Relaxed surfaces of ThMnSiN (P4/nmm)

Miller indices refer to the conventional cell with roughly a = 4.0 Å, c = 8.2 Å. A slab's termination, or an adsorbate's site, needn't be the most stable one. Unless it was free, the lattice is the bulk crystal's, which may come from another functional.

A (001) slab (4 Mn, 4 N, 4 Si and 4 Th atoms), relaxed in r2SCAN with the first 8 atoms held:
16
Lattice="4.1662 0 0 0 4.1662 0 0 0 30.3515" pbc="T T F"
Si 3.125 3.125 11.875
Mn 3.125 1.042 13.069
Mn 1.042 3.125 13.069
Si 1.042 1.042 14.264
Th 3.125 3.125 16.088
N 3.125 1.042 17.208
N 1.042 3.125 17.208
Th 1.042 1.042 18.328
Th 3.125 3.125 8.046
N 3.125 1.042 8.973
N 1.042 3.125 8.975
Th 1.042 1.042 10.255
Si 3.125 3.125 20.177
Mn 3.125 1.042 21.363
Mn 1.042 3.125 21.362
Si 1.042 1.042 22.489

A (102) slab (16 Mn, 16 N, 16 Si and 16 Th atoms), relaxed in r2SCAN:
64
Lattice="4.1662 0 0 0 23.4907 0 0 0 25.8969" pbc="T T F"
Mn 1.042 6.568 7.841
Mn 1.042 18.314 7.841
N 1.042 0.719 8.015
N 1.042 12.465 8.015
Si 1.042 4.232 8.39
Si 1.042 15.977 8.39
Si 3.125 7.54 8.479
Si 3.125 19.286 8.479
Th 1.042 10.219 8.63
Th 1.042 21.964 8.63
Th 3.125 1.459 8.698
Th 3.125 13.204 8.698
Mn 3.125 5.169 9.202
Mn 3.125 16.914 9.202
N 3.125 11 9.357
N 3.125 22.745 9.357
Mn 1.042 3.64 10.699
Mn 1.042 15.385 10.699
N 1.042 9.575 10.833
N 1.042 21.321 10.833
Si 1.042 1.34 11.382
Th 1.042 7.268 11.411
Si 1.042 13.085 11.382
Th 1.042 19.014 11.411
Si 3.125 4.497 11.508
Si 3.125 16.242 11.508
Th 3.125 10.325 11.655
Th 3.125 22.07 11.655
Mn 3.125 2.183 12.192
N 3.125 8.061 12.242
Mn 3.125 13.928 12.192
N 3.125 19.806 12.242
Mn 1.042 0.696 13.705
N 1.042 6.563 13.655
Mn 1.042 12.441 13.705
N 1.042 18.308 13.655
Th 1.042 4.299 14.242
Th 1.042 16.044 14.242
Si 1.042 10.127 14.389
Si 1.042 21.872 14.389
Si 3.125 1.539 14.515
Th 3.125 7.355 14.486
Si 3.125 13.284 14.515
Th 3.125 19.101 14.486
N 3.125 5.048 15.064
N 3.125 16.794 15.064
Mn 3.125 10.984 15.198
Mn 3.125 22.729 15.198
N 1.042 3.624 16.54
N 1.042 15.369 16.54
Mn 1.042 9.455 16.694
Mn 1.042 21.2 16.694
Th 1.042 1.419 17.199
Th 1.042 13.165 17.199
Th 3.125 4.405 17.267
Th 3.125 16.15 17.267
Si 1.042 7.083 17.418
Si 1.042 18.829 17.418
Si 3.125 10.392 17.507
Si 3.125 22.137 17.507
N 3.125 2.159 17.882
N 3.125 13.904 17.882
Mn 3.125 8.055 18.056
Mn 3.125 19.801 18.056

A (103) slab (20 Mn, 20 N, 20 Si and 20 Th atoms), relaxed in r2SCAN with the first 40 atoms held:
80
Lattice="4.1662 0 0 0 29.9827 0 0 0 29.4229" pbc="T T F"
Si 3.125 0.34 12.257
Si 3.125 15.331 12.257
N 1.042 5.439 12.411
Mn 3.125 12.935 12.411
N 1.042 20.431 12.411
Mn 3.125 27.926 12.411
Th 1.042 3.084 12.627
Th 1.042 18.075 12.627
Th 3.125 6.058 13.345
Th 3.125 21.049 13.345
N 3.125 3.702 13.561
Mn 1.042 11.198 13.561
N 3.125 18.694 13.561
Mn 1.042 26.189 13.561
Si 1.042 8.802 13.716
Si 1.042 23.793 13.716
Si 3.125 11.858 14.557
Si 3.125 26.849 14.557
N 1.042 1.966 14.711
Mn 3.125 9.461 14.711
N 1.042 16.957 14.711
Mn 3.125 24.453 14.711
Th 1.042 14.602 14.928
Th 1.042 29.593 14.928
Th 3.125 2.584 15.645
Th 3.125 17.576 15.645
N 3.125 0.229 15.862
Mn 1.042 7.725 15.862
N 3.125 15.22 15.862
Mn 1.042 22.716 15.862
Si 1.042 5.328 16.016
Si 1.042 20.32 16.016
Si 3.125 8.384 16.858
Si 3.125 23.376 16.858
Mn 3.125 5.988 17.012
N 1.042 13.483 17.012
Mn 3.125 20.979 17.012
N 1.042 28.475 17.012
Th 1.042 11.128 17.228
Th 1.042 26.12 17.228
N 1.042 27.426 8.047
Th 1.042 25.234 8.17
Th 3.125 28.073 8.948
Mn 1.042 3.074 8.997
N 3.125 25.673 8.998
Si 1.042 0.682 9.121
Si 3.125 3.923 9.774
Mn 3.125 1.461 10.099
N 1.042 23.938 10.116
N 1.042 8.865 10.269
Th 1.042 6.527 10.385
Th 1.042 21.692 10.424
Th 3.125 9.444 11.093
N 3.125 7.148 11.246
N 3.125 22.163 11.188
Th 3.125 24.623 11.172
Mn 1.042 29.647 11.294
Si 1.042 12.206 11.409
Mn 1.042 14.595 11.352
Si 1.042 27.242 11.383
Th 3.125 14.087 17.871
N 3.125 11.735 18.016
Th 3.125 29.1 17.957
Mn 1.042 4.208 18.138
Mn 1.042 19.201 18.168
N 3.125 26.701 18.157
Si 1.042 1.819 18.376
Si 1.042 16.732 18.47
Si 3.125 4.826 19.074
Si 3.125 19.949 19.159
Mn 3.125 17.558 19.282
N 1.042 24.994 19.31
Mn 3.125 2.478 19.363
Th 1.042 22.702 19.47
Th 3.125 25.61 20.181
N 3.125 23.281 20.3
Mn 1.042 0.628 20.464
Si 1.042 28.187 20.823
Si 3.125 1.316 21.413
Mn 3.125 28.947 21.714
